Relaxed structures from a DFT study of interstitial C in SiO2 (P3221)

They can include metastable forms, forms that only their symmetry keeps from distorting, and reference structures, such as a clean host or a free molecule. Many lattices were held, and may come from another functional. Learned potentials proposed many of the starting structures, and made any amorphous part.

A supercell with the defect (1 C, 96 O and 48 Si atoms, charge +2), relaxed in r2SCAN:
145
Lattice="-12.2981 4.2602 0 -2.4596 -12.7805 0 7.3788 4.2602 10.8321" pbc="T T T"
Si -13.491 -6.28 0.003
Si -10.989 -2.011 0.069
O -4.539 -1.785 0.094
O -2.145 -6.055 0.593
O -7.084 -6.033 0.624
O -4.647 -10.301 0.66
O -12.039 -6.059 0.662
O -9.489 -1.808 0.671
O -7.144 2.551 0.675
O 0.072 -1.713 0.832
O -2.542 -2.139 1.003
O -4.663 1.677 1.029
O -2.203 -11.092 1.149
O -9.555 -6.802 1.09
O -4.606 -6.771 1.144
C -3.817 -2.067 1.087
O -9.666 1.809 1.08
O -11.982 -2.524 1.239
O -6.949 -2.438 1.22
Si -6.076 1.991 1.743
Si -3.646 -10.818 1.815
Si -6.083 -6.582 1.751
Si -10.989 -6.545 1.791
Si -1.177 -6.526 1.809
Si -8.479 -2.273 1.84
Si -11.061 2.025 1.849
O -6.596 0.575 2.334
O -6.586 -7.943 2.428
O -11.495 -7.912 2.486
O -1.748 -7.88 2.472
O -8.919 -3.672 2.492
O 0.772 -3.647 2.463
O -1.775 0.58 2.46
O -3.747 -4.012 2.848
O -10.862 -5.399 2.926
O -6.03 -5.437 2.948
O -1.149 -5.364 2.937
Si -4.139 -2.443 2.898
O -3.558 -9.712 2.993
O -8.418 -1.16 3.01
O 1.378 -1.142 3.02
O -5.928 3.034 2.967
O -3.476 -1.189 3.54
Si -7.526 -8.542 3.604
Si -2.656 -8.534 3.633
Si -9.934 -4.28 3.612
Si -0.207 -4.241 3.605
Si -7.503 0.048 3.557
Si -9.983 4.273 3.652
Si -4.988 -4.58 3.759
Si -2.492 0.096 3.819
O -5.502 -2.884 3.948
O -8.492 -7.398 4.204
O -10.87 -3.11 4.216
O -1.119 -3.038 4.213
O -8.389 1.205 4.215
O -3.623 -7.397 4.293
O 1.355 1.157 4.266
O -3.492 1.21 4.376
O -6.461 -0.537 4.669
O -1.711 -9.12 4.805
O -9.021 -4.908 4.795
O 0.689 -4.882 4.78
O -9.057 3.662 4.836
O -4.127 3.714 4.81
O -1.441 -0.477 4.89
O -4.461 -5.065 5.16
Si -8.524 -6.318 5.413
Si 1.291 -6.253 5.376
Si -1.063 -1.962 5.434
Si -5.97 -1.882 5.356
Si -8.469 2.283 5.427
Si 1.303 2.278 5.43
Si -3.576 2.372 5.502
Si -3.686 -6.448 5.601
O -7.042 -6.139 6.045
O 0.42 -1.876 6.027
O -9.543 -1.674 5.983
O 2.788 2.505 6.017
O -2.212 -6.064 6.104
O -4.593 -1.717 6.118
O -7.006 2.523 6.068
O -2.088 2.597 6.067
O -7.098 -2.599 6.227
O 0.305 -6.791 6.544
O 2.876 -2.573 6.591
O -2.122 -2.436 6.564
O 0.34 1.793 6.641
O -7.064 5.966 6.583
O -4.544 1.898 6.703
O -4.628 -7.037 6.765
Si -8.486 -2.257 7.046
Si -1.135 -6.541 7.224
Si 1.402 -2.367 7.207
Si -1.138 2.027 7.243
Si 3.769 2.003 7.193
Si -6.106 -6.6 7.288
Si -3.558 -2.239 7.267
Si -6.045 2.039 7.279
O -9.02 -3.64 7.672
O 0.861 -3.741 7.845
O -4.11 -3.633 7.846
O -1.676 -7.922 7.859
O -6.509 0.61 7.863
O -1.702 0.646 7.855
O 3.206 0.664 7.897
O -4.274 4.891 8.001
O -8.291 -1.199 8.243
O 3.861 3.165 8.317
O -5.999 -5.39 8.356
O -1.061 -5.425 8.389
O 1.416 -1.234 8.36
O -3.527 -1.138 8.435
O -1.133 3.129 8.429
O -6.099 3.102 8.5
Si 2.342 -8.435 8.868
Si -0.132 -4.26 9.009
Si -5.08 -4.226 8.999
Si -7.487 -0.014 8.992
Si 2.277 -0.048 9
Si -0.217 4.316 8.999
Si -2.606 0.037 9.05
Si -5.16 4.228 9.163
O 1.44 -7.281 9.538
O -6.039 -3.082 9.61
O -1.06 -3.066 9.577
O 3.822 -3.137 9.6
O 1.216 1.035 9.618
O -1.109 5.478 9.649
O -3.551 1.168 9.703
O -6.128 5.357 9.831
O 5.785 3.753 10.026
O -4.162 -4.804 10.192
O 0.764 -4.832 10.231
O -6.644 -0.619 10.231
O -1.652 -0.573 10.205
O 3.207 -0.616 10.204
O 0.709 3.66 10.17
O -4.182 3.641 10.305
Si 1.152 2.227 10.671
Si 1.304 -6.246 10.78
Si -1.164 -1.997 10.789
Si 3.77 -2.029 10.785
Si 6.161 2.393 10.756
Si -1.208 6.584 10.826
